Relaxed structures from a DFT study of these cases:
- the etch step (*Si)SiF3 + Cl2(g) → *SiCl + SiClF3(g) (Cl2 breaking the last Si-Si back bond; once the site has reacted with 2 F2) on Si(100)-(2×1), with one F on each dimer atom
- the etch step Cl2(g) → Cl (on a further Si) + Cl (on a further Si), with the surface's Si-Si parted (the first reaction of Cl2 near the Si-Si back bond of (*Si)SiF3; once the site has reacted with 2 F2) on Si(100)-(2×1), with one F on each dimer atom

They can include metastable forms, forms that only their symmetry keeps from distorting, and reference structures, such as a clean host or a free molecule. Many lattices were held, and may come from another functional. Learned potentials proposed many of the starting structures, and made any amorphous part.

A slab (1 Cl, 9 F, 16 H and 55 Si atoms), relaxed in r2SCAN+rVV10 with the first 32 atoms held:
81
Lattice="10.8715 0 0 0 10.8715 0 0 0 22.5" pbc="T T F"
H 0.81 0.81 6
H 6.24 0.8 6
H 1.91 1.91 6
H 7.35 1.91 6
H 3.52 3.52 6
H 8.96 3.52 6
H 4.63 4.63 6
H 10.07 4.63 6
H 0.8 6.24 6
H 6.24 6.24 6
H 1.91 7.35 6
H 7.35 7.35 6
H 3.52 8.96 6
H 8.96 8.96 6
H 4.63 10.07 6
H 10.07 10.07 6
Si 0 0 6.93
Si 5.44 0 6.93
Si 2.72 2.72 6.93
Si 8.15 2.72 6.93
Si 0 5.44 6.93
Si 5.44 5.44 6.93
Si 2.72 8.15 6.93
Si 8.15 8.15 6.93
Si 4.08 1.36 8.29
Si 9.51 1.36 8.29
Si 1.36 4.08 8.29
Si 6.79 4.08 8.29
Si 4.08 6.79 8.29
Si 9.51 6.79 8.29
Si 1.36 9.51 8.29
Si 6.79 9.51 8.29
Si 8.132 0.022 9.645
Si -0.001 2.722 9.641
Si 5.448 2.704 9.648
Si 8.148 5.424 9.62
Si 2.706 5.451 9.645
Si 0.03 8.125 9.639
Si 5.416 8.163 9.646
Si 2.733 -0.001 9.677
Si 4.08 4.087 10.949
Si 6.8 6.796 10.941
Si 9.535 9.518 10.91
Si 1.395 1.423 11.01
Si 9.458 4.039 10.983
Si 6.779 1.363 11.067
Si 1.361 6.772 11.067
Si 4.07 9.479 11.076
Si 8.163 8.179 12.237
Si 5.461 5.408 12.273
Si 10.77 5.406 12.335
Si 0.028 10.862 12.25
Si 5.408 0.002 12.44
Si 8.157 2.716 12.449
Si 2.736 2.849 12.396
Si 2.724 8.103 12.496
Si 9.549 1.25 13.695
Si 4.005 1.402 13.749
Si 1.119 3.999 13.742
Si 4.319 6.828 13.73
Si 9.462 6.842 13.666
Si 1.321 9.545 13.723
Si 6.92 9.548 13.686
Si 6.782 4.147 13.755
Si 0.428 2.112 14.937
F 1.352 5.067 14.93
Si 7.694 5.982 14.931
Si 6.084 7.78 14.893
Si 10.393 8.61 14.889
Si 8.716 10.336 14.925
Si 2.202 0.469 14.952
Si 5.558 2.597 15.038
Cl 3.873 5.657 15.397
F 6.664 1.515 15.47
F 0.029 2.516 16.435
F 4.959 3.109 16.414
F 8.096 5.601 16.434
F 5.635 8.168 16.381
F 10.766 8.199 16.392
F 2.597 0.086 16.455
F 8.419 10.627 16.47

A slab (1 Cl, 9 F, 16 H and 55 Si atoms), relaxed in r2SCAN+rVV10 with the first 32 atoms held:
81
Lattice="10.8715 0 0 0 10.8715 0 0 0 22.5" pbc="T T F"
H 0.81 0.81 6
H 6.24 0.8 6
H 1.91 1.91 6
H 7.35 1.91 6
H 3.52 3.52 6
H 8.96 3.52 6
H 4.63 4.63 6
H 10.07 4.63 6
H 0.8 6.24 6
H 6.24 6.24 6
H 1.91 7.35 6
H 7.35 7.35 6
H 3.52 8.96 6
H 8.96 8.96 6
H 4.63 10.07 6
H 10.07 10.07 6
Si 0 0 6.93
Si 5.44 0 6.93
Si 2.72 2.72 6.93
Si 8.15 2.72 6.93
Si 0 5.44 6.93
Si 5.44 5.44 6.93
Si 2.72 8.15 6.93
Si 8.15 8.15 6.93
Si 4.08 1.36 8.29
Si 9.51 1.36 8.29
Si 1.36 4.08 8.29
Si 6.79 4.08 8.29
Si 4.08 6.79 8.29
Si 9.51 6.79 8.29
Si 1.36 9.51 8.29
Si 6.79 9.51 8.29
Si 8.131 0.02 9.644
Si 10.852 2.74 9.633
Si 2.705 5.452 9.646
Si 0.028 8.127 9.643
Si 5.43 8.15 9.648
Si 2.743 10.846 9.608
Si 5.454 2.713 9.654
Si 8.14 5.428 9.682
Si 1.336 1.31 10.881
Si 9.501 9.491 10.916
Si 4.061 4.076 10.957
Si 6.714 6.759 11.034
Si 4.112 9.542 11.009
Si 6.807 1.383 11.07
Si 9.537 4.09 11.063
Si 1.394 6.806 11.07
Si 2.715 2.63 12.186
Si 10.85 10.865 12.238
Si 8.161 8.133 12.259
Si 5.283 5.421 12.436
Si 2.754 8.235 12.398
Si 5.454 10.87 12.436
Si 8.169 2.756 12.452
Si 0.046 5.436 12.464
Si 1.402 3.879 13.637
Si 9.577 1.321 13.708
Si 4.008 1.376 13.701
Si 9.498 6.848 13.72
Si 6.946 9.532 13.699
Si 1.315 9.583 13.683
Si 6.762 4.158 13.757
Si 4.165 7.041 13.849
F 2.61 4.513 14.51
Si 2.212 0.476 14.934
Si 0.491 2.175 14.942
Si 7.707 5.966 14.948
Si 6.103 7.776 14.948
Si 10.414 8.659 14.898
Si 8.733 10.39 14.926
Si 5.445 2.69 15.019
Cl 2.975 6.95 15.568
F 6.434 1.637 15.709
F 4.689 3.441 16.196
F 2.623 0.056 16.424
F 0.09 2.601 16.433
F 10.804 8.28 16.406
F 8.089 5.568 16.452
F 5.772 8.173 16.463
F 8.403 10.7 16.46

A slab (2 Cl, 12 F, 16 H and 56 Si atoms), relaxed in r2SCAN+rVV10 with the first 32 atoms held:
86
Lattice="10.8715 0 0 0 10.8715 0 0 0 27.5" pbc="T T F"
H 0.81 0.81 6
H 6.24 0.8 6
H 1.91 1.91 6
H 7.35 1.91 6
H 3.52 3.52 6
H 8.96 3.52 6
H 4.63 4.63 6
H 10.07 4.63 6
H 0.8 6.24 6
H 6.24 6.24 6
H 1.91 7.35 6
H 7.35 7.35 6
H 3.52 8.96 6
H 8.96 8.96 6
H 4.63 10.07 6
H 10.07 10.07 6
Si 0 0 6.93
Si 5.44 0 6.93
Si 2.72 2.72 6.93
Si 8.15 2.72 6.93
Si 0 5.44 6.93
Si 5.44 5.44 6.93
Si 2.72 8.15 6.93
Si 8.15 8.15 6.93
Si 4.08 1.36 8.29
Si 9.51 1.36 8.29
Si 1.36 4.08 8.29
Si 6.79 4.08 8.29
Si 4.08 6.79 8.29
Si 9.51 6.79 8.29
Si 1.36 9.51 8.29
Si 6.79 9.51 8.29
Si 8.131 0.02 9.645
Si 10.854 2.738 9.634
Si 2.699 5.459 9.65
Si 0.027 8.129 9.648
Si 5.423 8.153 9.649
Si 2.741 10.846 9.614
Si 5.454 2.709 9.651
Si 8.151 5.426 9.67
Si 1.336 1.312 10.892
Si 4.056 4.07 10.945
Si 9.501 9.496 10.922
Si 6.732 6.759 11.004
Si 4.091 9.53 11.024
Si 6.801 1.377 11.069
Si 9.541 4.095 11.06
Si 1.391 6.815 11.086
Si 2.712 2.643 12.195
Si 8.148 8.139 12.253
Si 10.855 10.861 12.251
Si 8.171 2.755 12.439
Si 5.335 5.4 12.379
Si 2.751 8.225 12.445
Si 5.434 10.868 12.433
Si 0.036 5.447 12.474
Si 1.385 3.883 13.645
Si 9.564 1.322 13.701
Si 3.998 1.379 13.704
Si 6.775 4.151 13.75
Si 9.482 6.87 13.719
Si 6.909 9.52 13.699
Si 1.301 9.588 13.727
Si 4.179 6.912 13.797
F 2.617 4.475 14.558
Si 0.47 2.18 14.947
Si 7.708 5.962 14.945
Si 6.063 7.75 14.935
Si 10.362 8.687 14.921
Si 8.688 10.406 14.915
Si 2.203 0.498 14.958
Si 5.452 2.684 15.008
F 1.276 6.404 15.396
F 6.445 1.632 15.693
Si 2.825 6.672 15.682
F 4.704 3.435 16.187
F 2.822 8.163 16.235
F 0.074 2.62 16.435
F 8.16 5.533 16.419
F 5.685 8.161 16.443
F 2.618 0.153 16.463
F 10.658 8.387 16.466
F 8.368 10.72 16.45
F 3.268 5.738 16.858
Cl 5.952 6.146 18.605
Cl 6.315 4.276 19.168

A slab (2 Cl, 12 F, 16 H and 56 Si atoms), relaxed in r2SCAN+rVV10 with the first 32 atoms held:
86
Lattice="10.8715 0 0 0 10.8715 0 0 0 27.5" pbc="T T F"
H 0.81 0.81 6
H 6.24 0.8 6
H 1.91 1.91 6
H 7.35 1.91 6
H 3.52 3.52 6
H 8.96 3.52 6
H 4.63 4.63 6
H 10.07 4.63 6
H 0.8 6.24 6
H 6.24 6.24 6
H 1.91 7.35 6
H 7.35 7.35 6
H 3.52 8.96 6
H 8.96 8.96 6
H 4.63 10.07 6
H 10.07 10.07 6
Si 0 0 6.93
Si 5.44 0 6.93
Si 2.72 2.72 6.93
Si 8.15 2.72 6.93
Si 0 5.44 6.93
Si 5.44 5.44 6.93
Si 2.72 8.15 6.93
Si 8.15 8.15 6.93
Si 4.08 1.36 8.29
Si 9.51 1.36 8.29
Si 1.36 4.08 8.29
Si 6.79 4.08 8.29
Si 4.08 6.79 8.29
Si 9.51 6.79 8.29
Si 1.36 9.51 8.29
Si 6.79 9.51 8.29
Si 8.14 0.002 9.641
Si 5.444 2.74 9.649
Si 10.853 2.738 9.636
Si 0.015 8.132 9.641
Si 2.743 10.84 9.614
Si 8.152 5.421 9.675
Si 2.712 5.456 9.652
Si 5.421 8.15 9.653
Si 1.337 1.307 10.884
Si 9.489 9.468 10.95
Si 6.805 1.39 11.01
Si 4.084 4.115 10.993
Si 6.729 6.753 11.013
Si 4.09 9.521 11.029
Si 9.544 4.095 11.07
Si 1.375 6.807 11.053
Si 2.722 2.648 12.169
Si 10.85 10.851 12.248
Si 8.133 8.09 12.296
Si 5.456 0.034 12.371
Si 8.162 2.724 12.41
Si 2.703 8.211 12.421
Si 0.053 5.457 12.472
Si 5.363 5.466 12.473
Si 1.409 3.874 13.628
Si 6.953 9.586 13.637
Si 9.586 1.328 13.693
Si 3.982 1.359 13.662
Si 1.291 9.579 13.724
Si 6.763 4.086 13.76
Si 9.495 6.861 13.767
Si 4.084 6.955 13.849
F 2.683 4.467 14.498
Si 2.2 0.491 14.934
Si 0.508 2.166 14.932
Si 8.711 10.426 14.926
Si 5.443 2.601 14.995
Si 8.396 5.2 15.032
Si 5.382 8.563 14.96
Si 10.37 8.692 14.951
F 9.562 4.083 15.101
F 4.383 9.782 15.29
F 1.21 6.206 15.493
F 6.444 1.531 15.643
Si 2.75 6.555 15.737
F 4.728 3.327 16.209
F 2.664 8.001 16.389
F 2.508 0.22 16.478
F 0.204 2.482 16.47
F 10.674 8.381 16.491
F 8.36 10.724 16.456
F 3.307 5.597 16.847
Cl 5.999 7.955 16.796
Cl 8.003 5.47 17.001

A slab (2 Cl, 12 F, 16 H and 56 Si atoms), relaxed in r2SCAN+rVV10 with the first 32 atoms held:
86
Lattice="10.8715 0 0 0 10.8715 0 0 0 27.5" pbc="T T F"
H 0.81 0.81 6
H 6.24 0.8 6
H 1.91 1.91 6
H 7.35 1.91 6
H 3.52 3.52 6
H 8.96 3.52 6
H 4.63 4.63 6
H 10.07 4.63 6
H 0.8 6.24 6
H 6.24 6.24 6
H 1.91 7.35 6
H 7.35 7.35 6
H 3.52 8.96 6
H 8.96 8.96 6
H 4.63 10.07 6
H 10.07 10.07 6
Si 0 0 6.93
Si 5.44 0 6.93
Si 2.72 2.72 6.93
Si 8.15 2.72 6.93
Si 0 5.44 6.93
Si 5.44 5.44 6.93
Si 2.72 8.15 6.93
Si 8.15 8.15 6.93
Si 4.08 1.36 8.29
Si 9.51 1.36 8.29
Si 1.36 4.08 8.29
Si 6.79 4.08 8.29
Si 4.08 6.79 8.29
Si 9.51 6.79 8.29
Si 1.36 9.51 8.29
Si 6.79 9.51 8.29
Si 8.13 0.017 9.645
Si 5.455 2.704 9.647
Si 10.858 2.738 9.634
Si 2.699 5.457 9.648
Si 0.022 8.13 9.648
Si 2.742 10.848 9.616
Si 8.152 5.428 9.671
Si 5.423 8.157 9.651
Si 1.34 1.315 10.897
Si 4.054 4.06 10.937
Si 9.493 9.491 10.928
Si 6.734 6.764 11.006
Si 4.096 9.537 11.029
Si 6.797 1.371 11.067
Si 9.549 4.097 11.057
Si 1.391 6.817 11.079
Si 2.72 2.64 12.208
Si 10.852 10.86 12.246
Si 8.141 8.141 12.275
Si 8.174 2.75 12.42
Si 5.333 5.393 12.36
Si 2.746 8.23 12.435
Si 5.434 -0.001 12.451
Si 0.043 5.453 12.473
Si 1.389 3.889 13.647
Si 9.555 1.318 13.69
Si 3.998 1.377 13.733
Si 6.779 4.145 13.716
Si 9.493 6.867 13.73
Si 6.9 9.523 13.734
Si 1.299 9.592 13.722
Si 4.169 6.901 13.77
F 2.608 4.469 14.584
Si 0.45 2.19 14.933
Si 7.703 5.947 14.919
Si 6.058 7.709 14.908
Si 10.367 8.692 14.927
Si 8.693 10.411 14.93
Si 2.176 0.507 14.963
Si 5.471 2.696 15.001
F 1.3 6.402 15.446
F 6.495 1.665 15.671
Si 2.85 6.697 15.683
F 4.749 3.484 16.172
F 2.843 8.206 16.187
F 0.043 2.633 16.416
F 8.051 5.549 16.431
F 2.512 0.165 16.486
F 5.686 7.96 16.457
F 10.674 8.396 16.47
F 8.404 10.745 16.466
F 3.348 5.804 16.87
Cl 5.297 10.313 17.796
Cl 4.949 1.235 18.582

A slab (2 Cl, 12 F, 16 H and 56 Si atoms), relaxed in r2SCAN+rVV10 with the first 32 atoms held:
86
Lattice="10.8715 0 0 0 10.8715 0 0 0 27.5" pbc="T T F"
H 0.81 0.81 6
H 6.24 0.8 6
H 1.91 1.91 6
H 7.35 1.91 6
H 3.52 3.52 6
H 8.96 3.52 6
H 4.63 4.63 6
H 10.07 4.63 6
H 0.8 6.24 6
H 6.24 6.24 6
H 1.91 7.35 6
H 7.35 7.35 6
H 3.52 8.96 6
H 8.96 8.96 6
H 4.63 10.07 6
H 10.07 10.07 6
Si 0 0 6.93
Si 5.44 0 6.93
Si 2.72 2.72 6.93
Si 8.15 2.72 6.93
Si 0 5.44 6.93
Si 5.44 5.44 6.93
Si 2.72 8.15 6.93
Si 8.15 8.15 6.93
Si 4.08 1.36 8.29
Si 9.51 1.36 8.29
Si 1.36 4.08 8.29
Si 6.79 4.08 8.29
Si 4.08 6.79 8.29
Si 9.51 6.79 8.29
Si 1.36 9.51 8.29
Si 6.79 9.51 8.29
Si 8.131 0.018 9.647
Si 5.455 2.708 9.648
Si 10.855 2.739 9.634
Si 2.698 5.459 9.649
Si 0.024 8.13 9.648
Si 2.741 10.847 9.614
Si 8.153 5.425 9.67
Si 5.424 8.153 9.65
Si 1.336 1.312 10.891
Si 4.056 4.067 10.939
Si 9.497 9.491 10.928
Si 6.735 6.758 11.005
Si 4.094 9.534 11.023
Si 6.801 1.378 11.068
Si 9.545 4.096 11.062
Si 1.388 6.816 11.084
Si 2.712 2.643 12.194
Si 10.853 10.861 12.25
Si 8.145 8.134 12.268
Si 8.173 2.755 12.436
Si 5.336 5.394 12.37
Si 2.748 8.229 12.436
Si 5.437 10.87 12.435
Si 0.038 5.449 12.479
Si 1.393 3.886 13.646
Si 9.564 1.323 13.7
Si 3.995 1.377 13.703
Si 6.774 4.148 13.742
Si 9.482 6.86 13.738
Si 6.909 9.527 13.709
Si 1.301 9.59 13.725
Si 4.182 6.914 13.773
F 2.627 4.47 14.562
Si 0.467 2.187 14.944
Si 7.684 5.965 14.943
Si 6.053 7.748 14.921
Si 10.363 8.689 14.92
Si 8.692 10.41 14.924
Si 2.198 0.502 14.958
Si 5.456 2.678 15.001
F 1.298 6.418 15.343
F 6.457 1.619 15.667
Si 2.839 6.692 15.664
F 4.723 3.421 16.193
F 2.811 8.189 16.199
F 0.06 2.628 16.428
F 5.667 8.081 16.443
F 2.608 0.157 16.464
F 8.024 5.565 16.456
F 10.671 8.389 16.469
F 8.376 10.723 16.46
F 3.294 5.773 16.847
Cl 0.003 6.079 18.203
Cl 0.194 4.428 19.296

A slab (2 Cl, 12 F, 16 H and 56 Si atoms), relaxed in r2SCAN+rVV10 with the first 32 atoms held:
86
Lattice="10.8715 0 0 0 10.8715 0 0 0 27.5" pbc="T T F"
H 0.81 0.81 6
H 6.24 0.8 6
H 1.91 1.91 6
H 7.35 1.91 6
H 3.52 3.52 6
H 8.96 3.52 6
H 4.63 4.63 6
H 10.07 4.63 6
H 0.8 6.24 6
H 6.24 6.24 6
H 1.91 7.35 6
H 7.35 7.35 6
H 3.52 8.96 6
H 8.96 8.96 6
H 4.63 10.07 6
H 10.07 10.07 6
Si 0 0 6.93
Si 5.44 0 6.93
Si 2.72 2.72 6.93
Si 8.15 2.72 6.93
Si 0 5.44 6.93
Si 5.44 5.44 6.93
Si 2.72 8.15 6.93
Si 8.15 8.15 6.93
Si 4.08 1.36 8.29
Si 9.51 1.36 8.29
Si 1.36 4.08 8.29
Si 6.79 4.08 8.29
Si 4.08 6.79 8.29
Si 9.51 6.79 8.29
Si 1.36 9.51 8.29
Si 6.79 9.51 8.29
Si 8.132 0.019 9.646
Si 5.454 2.708 9.648
Si 10.855 2.739 9.635
Si 2.699 5.459 9.649
Si 0.024 8.13 9.648
Si 2.741 10.847 9.614
Si 8.153 5.425 9.672
Si 5.424 8.152 9.65
Si 1.335 1.311 10.892
Si 4.056 4.068 10.94
Si 9.497 9.492 10.928
Si 6.732 6.757 11.007
Si 4.093 9.533 11.022
Si 6.802 1.379 11.067
Si 9.546 4.096 11.064
Si 1.389 6.816 11.083
Si 2.711 2.645 12.193
Si 8.145 8.134 12.265
Si 10.854 10.86 12.253
Si 8.172 2.756 12.438
Si 5.332 5.395 12.376
Si 2.746 8.23 12.435
Si 5.438 10.869 12.431
Si 0.043 5.45 12.481
Si 9.562 1.322 13.701
Si 3.996 1.376 13.696
Si 1.396 3.886 13.652
Si 6.772 4.148 13.747
Si 9.483 6.862 13.733
Si 6.907 9.525 13.707
Si 1.301 9.587 13.73
Si 4.167 6.911 13.777
F 2.63 4.465 14.57
Si 0.468 2.181 14.943
Si 7.687 5.968 14.942
Si 6.048 7.745 14.919
Si 10.361 8.687 14.924
Si 8.69 10.407 14.923
Si 2.202 0.502 14.955
Si 5.456 2.671 15.001
F 1.31 6.366 15.487
F 6.459 1.61 15.661
Si 2.857 6.697 15.695
F 4.72 3.402 16.2
F 2.829 8.207 16.19
F 0.071 2.611 16.434
F 5.67 8.082 16.442
F 2.619 0.182 16.465
F 8.047 5.577 16.453
F 10.654 8.384 16.467
F 8.376 10.721 16.459
F 3.411 5.804 16.858
Cl 1.582 9.326 19.05
Cl 1.352 7.355 19.143

A slab (2 Cl, 12 F, 16 H and 56 Si atoms), relaxed in r2SCAN+rVV10 with the first 32 atoms held:
86
Lattice="10.8715 0 0 0 10.8715 0 0 0 27.5" pbc="T T F"
H 0.81 0.81 6
H 6.24 0.8 6
H 1.91 1.91 6
H 7.35 1.91 6
H 3.52 3.52 6
H 8.96 3.52 6
H 4.63 4.63 6
H 10.07 4.63 6
H 0.8 6.24 6
H 6.24 6.24 6
H 1.91 7.35 6
H 7.35 7.35 6
H 3.52 8.96 6
H 8.96 8.96 6
H 4.63 10.07 6
H 10.07 10.07 6
Si 0 0 6.93
Si 5.44 0 6.93
Si 2.72 2.72 6.93
Si 8.15 2.72 6.93
Si 0 5.44 6.93
Si 5.44 5.44 6.93
Si 2.72 8.15 6.93
Si 8.15 8.15 6.93
Si 4.08 1.36 8.29
Si 9.51 1.36 8.29
Si 1.36 4.08 8.29
Si 6.79 4.08 8.29
Si 4.08 6.79 8.29
Si 9.51 6.79 8.29
Si 1.36 9.51 8.29
Si 6.79 9.51 8.29
Si 8.131 0.022 9.645
Si 5.455 2.708 9.649
Si 10.852 2.739 9.635
Si 2.701 5.458 9.649
Si 0.025 8.13 9.648
Si 5.424 8.15 9.649
Si 2.741 10.847 9.613
Si 8.151 5.425 9.672
Si 1.335 1.312 10.89
Si 4.061 4.069 10.944
Si 9.498 9.497 10.923
Si 6.733 6.756 11.008
Si 4.094 9.531 11.02
Si 6.802 1.379 11.07
Si 9.54 4.094 11.065
Si 1.392 6.815 11.081
Si 2.713 2.643 12.19
Si 10.853 10.862 12.25
Si 8.145 8.141 12.257
Si 8.167 2.757 12.448
Si 5.339 5.394 12.384
Si 2.749 8.228 12.435
Si 5.44 10.864 12.428
Si 0.042 5.448 12.472
Si 1.393 3.885 13.644
Si 9.565 1.323 13.703
Si 3.997 1.368 13.69
Si 9.487 6.87 13.714
Si 6.909 9.523 13.709
Si 1.3 9.587 13.723
Si 6.767 4.144 13.772
Si 4.175 6.914 13.782
F 2.628 4.477 14.552
Si 0.474 2.183 14.944
Si 7.705 5.975 14.933
Si 6.054 7.745 14.93
Si 10.364 8.687 14.921
Si 8.692 10.408 14.923
Si 2.203 0.497 14.952
Si 5.433 2.664 15.013
F 1.293 6.383 15.432
F 6.433 1.621 15.7
Si 2.84 6.695 15.68
F 4.634 3.375 16.182
F 2.811 8.198 16.195
F 0.078 2.619 16.432
F 8.154 5.612 16.433
F 2.613 0.154 16.457
F 5.676 8.085 16.452
F 10.668 8.385 16.463
F 8.373 10.72 16.458
F 3.341 5.794 16.859
Cl 6.27 5.015 18.401
Cl 4.719 4.409 19.486
